Relaxed crystal structures

K4NaTe3 (I4/m), relaxed in r2SCAN+rVV10:
{"group": "I4/m", "cell": {"a": 13.264, "c": 6.305}, "sites": [["Na", "4d", 0, 0.5, 0.25], ["K", "8h", 0.0882, 0.2227, 0], ["K", "8h", 0.2713, 0.4091, 0], ["Te", "4e", 0, 0, 0.2764], ["Te", "8h", 0.1469, 0.6469, 0]]}

K2Na3Te3 (I4/m), relaxed in r2SCAN+rVV10:
{"group": "I4/m", "cell": {"a": 12.64, "c": 6.322}, "sites": [["Na", "4d", 0, 0.5, 0.25], ["K", "8h", 0.0866, 0.227, 0], ["Na", "8h", 0.2803, 0.4122, 0], ["Te", "4e", 0, 0, 0.2789], ["Te", "8h", 0.1602, 0.641, 0]]}

Na5Te3 (I4/m), relaxed in r2SCAN+rVV10:
{"group": "I4/m", "cell": {"a": 12.172, "c": 5.986}, "sites": [["Na", "4d", 0, 0.5, 0.25], ["Na", "8h", 0.0859, 0.2214, 0], ["Na", "8h", 0.2743, 0.4121, 0], ["Te", "4e", 0, 0, 0.264], ["Te", "8h", 0.155, 0.6553, 0]]}

Na4LiTe3 (I4/mcm), relaxed in r2SCAN+rVV10:
{"group": "I4/mcm", "cell": {"a": 11.875, "c": 5.945}, "sites": [["Na", "16k", 0.0874, 0.2236, 0], ["Li", "4b", 0, 0.5, 0.25], ["Te", "4a", 0, 0, 0.25], ["Te", "8h", 0.1463, 0.6463, 0]]}

Na5Te3 (I4/m), relaxed in r2SCAN:
{"group": "I4/m", "cell": {"a": 12.256, "c": 6.023}, "sites": [["Na", "4d", 0, 0.5, 0.25], ["Na", "8h", 0.086, 0.221, 0], ["Na", "8h", 0.2744, 0.4119, 0], ["Te", "4e", 0, 0, 0.2658], ["Te", "8h", 0.1546, 0.6551, 0]]}

Na5Te3 (Fmmm), relaxed in r2SCAN+rVV10:
{"group": "Fmmm", "cell": {"a": 7.298, "b": 7.626, "c": 37.889}, "sites": [["Na", "16j", 0.25, 0.25, 0.0616], ["Na", "16j", 0.25, 0.25, 0.1567], ["Na", "8f", 0.25, 0.25, 0.25], ["Te", "8g", 0.1905, 0, 0], ["Te", "8i", 0, 0, 0.2033], ["Te", "8i", 0, 0, 0.39]]}

Na5Te3 (I4/m), relaxed in r2SCAN+rVV10:
{"group": "I4/m", "cell": {"a": 11.887, "c": 7.587}, "sites": [["Na", "4d", 0, 0.5, 0.25], ["Na", "16i", 0.105, 0.2209, 0.2741], ["Te", "4e", 0, 0, 0.1809], ["Te", "8h", 0.1888, 0.3951, 0]]}
